Relaxed point defects in HgCd2Se3 (Cc)

Each is one defect in a periodic cell, named by the atoms that it adds and removes. Nearby atoms may have rearranged, and its site needn't be the most stable one. Unless it was free, the lattice is the bulk crystal's, which may come from another functional.

Li in place of one Cd atom (Cd15Hg8LiSe24, charge +1), relaxed in r2SCAN+rVV10:
48
Lattice="6.2462 -6.4851 -7.0659 6.2462 6.4851 -7.0659 8.7305 -6.4851 7.0616" pbc="T T T"
Cd 14.949 -3.21 -10.612
Hg 11.206 -1.141 -10.304
Se 13.746 -1.046 -9.785
Se 9.927 1.103 -9.724
Se 9.878 -3.332 -9.646
Cd 13.795 -0.904 -7.2
Hg 13.847 -5.366 -7.113
Cd 6.312 -1.111 -7.078
Hg 9.91 1.092 -7.062
Cd 6.293 3.323 -7.073
Cd 10.204 -3.183 -7.029
Se 12.718 -3.118 -6.311
Se 16.351 -5.404 -6.218
Se 8.785 -1.135 -6.186
Se 12.448 1.085 -6.167
Se 8.775 3.322 -6.192
Se 9.515 -5.392 -5.63
Hg 12.408 -7.66 -3.739
Cd 12.404 -3.206 -3.719
Se 10.835 -5.409 -3.594
Cd 16.2 -5.425 -3.594
Cd 16.113 -9.623 -3.466
Li 8.309 -5.398 -3.452
Hg 8.678 -1.155 -3.499
Cd 12.425 1.069 -3.537
Cd 4.929 -3.179 -3.387
Cd 5.014 1.069 -3.449
Se 7.43 -3.304 -2.704
Se 11.228 -1.112 -2.655
Se 7.519 1.09 -2.702
Se 11.202 -9.73 -2.645
Se 14.847 -7.485 -2.642
Se 14.82 -3.375 -2.635
Se 3.643 -1.018 -2.579
Hg 14.356 -11.896 -0.106
Cd 7.545 -3.405 -0.121
Cd 11.255 -9.668 -0.007
Cd 3.962 -1.119 0.042
Cd 11.275 -1.129 -0.018
Hg 11.348 -5.408 0.684
Se 6.488 -1.161 0.72
Se 9.975 -7.573 0.939
Se 13.902 -5.39 0.939
Se 9.982 -3.226 0.929
Se 13.717 -9.635 0.984
Se 13.714 -1.145 1.028
Hg 9.829 -7.697 3.653
Se 8.701 -5.384 4.421

Li in place of one Cd atom (Cd31Hg16LiSe48, charge -1), relaxed in r2SCAN+rVV10:
96
Lattice="7.4884 -12.9701 -0.0022 7.4884 12.9701 -0.0022 -5.0041 0 14.1297" pbc="T T T"
Cd 7.495 -7.6 0.013
Hg 3.754 -5.371 0.019
Hg 11.246 -5.435 0.016
Cd 7.501 -3.252 -0.001
Cd 11.244 -1.063 0.01
Cd 3.722 -1.021 0.024
Hg 7.457 1.07 0.022
Cd 3.723 3.185 0.029
Cd 11.262 3.226 0.008
Cd 7.489 5.405 0.001
Cd 7.493 9.764 0.013
Hg 7.655 -11.9 0.064
Se 6.255 -9.747 0.905
Se 9.985 -7.601 0.897
Se 6.269 -5.42 0.896
Se 2.491 -3.203 0.906
Se 9.993 -3.229 0.885
Se 6.223 -1.117 0.892
Se 13.734 -1.062 0.891
Se 9.983 1.084 0.903
Se 6.223 3.266 0.903
Se 9.992 5.391 0.866
Se 6.273 7.579 0.897
Se 2.567 1.08 1.061
Cd 6.243 -5.401 3.542
Cd 9.994 -3.235 3.527
Li 2.437 1.074 3.539
Cd 9.978 1.065 3.547
Hg 9.992 5.394 3.531
Cd 6.216 7.563 3.542
Cd 6.289 -9.733 3.554
Cd 2.49 -3.198 3.556
Hg 6.183 -0.974 3.573
Cd 6.212 3.201 3.551
Hg 2.437 5.268 3.586
Hg 6.392 11.875 3.572
Se 4.812 1.121 4.313
Se 5.014 -7.576 4.426
Se 8.753 -5.416 4.378
Se 4.992 -3.247 4.414
Se 8.718 -1.09 4.421
Se 1.361 -0.993 4.407
Se 12.486 1.072 4.374
Se 1.265 3.09 4.411
Se 8.711 3.215 4.426
Se 4.99 5.393 4.414
Se 8.728 7.585 4.387
Se 4.994 9.738 4.42
Hg 4.997 1.092 6.91
Hg 5.026 -11.885 7.016
Hg 1.242 -5.396 7.044
Hg 8.73 -5.397 7.029
Cd 4.98 -3.229 7.047
Cd 1.236 -1.08 7.011
Cd 1.247 3.234 7.017
Cd 4.966 5.386 7.046
Cd 4.981 -7.57 7.064
Cd 8.727 -1.068 7.059
Cd 8.735 3.226 7.063
Cd 4.989 9.728 7.057
Se 7.479 -7.586 7.924
Se 7.471 -3.224 7.95
Se 3.731 -1.069 7.908
Se 11.223 -1.081 7.929
Se 7.468 1.079 7.948
Se 3.726 3.236 7.943
Se 7.47 5.388 7.922
Se 3.752 7.564 7.949
Se 3.734 -9.726 7.954
Se 3.752 -5.401 7.951
Se -0.014 -3.217 7.954
Se 0.019 1.077 7.96
Cd 3.746 -9.75 10.593
Cd 3.734 -5.417 10.59
Cd -0.003 -3.237 10.595
Cd 7.498 -3.244 10.59
Hg 3.746 -1.075 10.558
Cd -0.026 1.073 10.595
Cd 7.477 1.075 10.591
Cd 3.734 3.23 10.58
Hg -0.004 5.388 10.586
Hg 7.498 5.395 10.582
Cd 3.736 7.57 10.588
Hg 3.741 11.917 10.592
Se 2.513 -7.583 11.494
Se 6.23 -5.397 11.469
Se 2.485 -3.26 11.483
Se -1.248 -1.084 11.51
Se 6.247 -1.088 11.493
Se 2.469 1.086 11.477
Se 9.961 1.096 11.508
Se -1.268 3.217 11.51
Se 6.221 3.223 11.49
Se 2.506 5.401 11.486
Se 6.23 7.576 11.469
Se 2.491 9.721 11.494
